Relaxed structures: Al0.125Ga0.875As/GaAs0.1875P0.8125 on GaAs(001)

Each layer is strained to the substrate's lattice, and an alloy is one quasirandom cell.

A superlattice of the two layers (Al4As29Ga44P19), relaxed in r2SCAN:
96
Lattice="7.9917 0 0 0 7.9917 0 0 0 32.904" pbc="T T T"
Ga 4.005 4.002 0.702
Ga 7.98 4.042 0.738
Al 0.001 7.942 0.723
Ga 3.993 7.987 0.691
As 2.006 4.004 2.122
As 5.984 4.002 2.141
As 2.004 7.983 2.119
As 5.987 7.984 2.118
Ga 2 1.997 3.528
Al 5.991 1.991 3.529
Ga 2.01 5.994 3.542
Ga 5.982 5.997 3.544
As 3.996 1.997 4.944
As 7.99 1.996 4.939
As 0.001 5.995 4.943
As 3.995 5.994 4.963
Ga 0.003 0 6.357
Ga 3.994 0.004 6.365
Ga 0.002 3.994 6.355
Ga 3.994 3.991 6.362
As 1.997 0 7.772
As 5.996 0.001 7.771
As 1.997 3.995 7.771
As 5.995 3.994 7.77
Ga 1.997 1.998 9.182
Ga 5.995 1.999 9.184
Ga 1.998 5.993 9.18
Ga 5.995 5.992 9.182
As 0.002 1.994 10.595
As 3.995 1.996 10.594
As 0.003 5.997 10.594
As 3.994 5.995 10.593
Ga 0.005 3.996 11.997
Ga 3.992 3.997 12.002
Al 0 7.991 12.008
Ga 3.995 7.99 12.011
As 1.995 0.002 13.422
As 5.998 0.003 13.421
As 1.996 3.994 13.423
As 5.996 3.991 13.401
Ga 1.999 1.997 14.845
Al 5.993 2.008 14.824
Ga 1.995 5.995 14.833
Ga 5.998 5.981 14.815
As 4.006 2.009 16.243
As 7.982 2.007 16.245
As 4.004 5.986 16.221
As 7.984 5.986 16.243
Ga 7.945 0.001 17.644
Ga 4.042 7.982 17.624
Ga 0.002 3.997 17.675
Ga 3.994 4.009 17.657
P 2.008 4.006 18.99
P 5.984 4.004 18.971
As 2.007 7.983 18.988
P 5.984 7.984 18.991
Ga 2.047 2.042 20.326
Ga 5.948 2.011 20.279
Ga 5.989 5.98 20.315
Ga 2.002 5.951 20.363
P 4.013 2.013 21.658
As 7.978 2.012 21.651
P 4.011 5.979 21.657
P 7.976 5.977 21.652
Ga 4.007 3.999 22.996
Ga 7.982 4.039 23.026
Ga 7.945 7.945 22.98
Ga 4.04 7.989 22.952
P 2.003 4.003 24.322
P 5.989 4.003 24.323
As 2.002 7.985 24.321
P 5.987 7.984 24.323
Ga 5.995 2.008 25.629
Ga 5.988 5.984 25.64
Ga 1.997 2.043 25.672
Ga 2.003 5.949 25.684
P 4.011 2.013 26.964
P 7.977 2.013 26.967
P 4.011 5.98 26.965
P 7.977 5.98 26.97
Ga 4.04 7.986 28.247
Ga 7.947 0.002 28.26
Ga 4.009 4.003 28.293
Ga 7.978 3.995 28.307
P 2.007 4.003 29.603
P 5.984 4.002 29.624
As 2.005 7.988 29.607
P 5.985 7.987 29.609
Ga 2.045 2.048 30.944
Ga 5.948 2 30.914
Ga 5.99 5.992 30.947
Ga 2.001 5.948 30.973
P 4.003 2.006 32.285
As 7.985 2.004 32.287
P 4.001 5.987 32.279
P 7.986 5.985 32.278
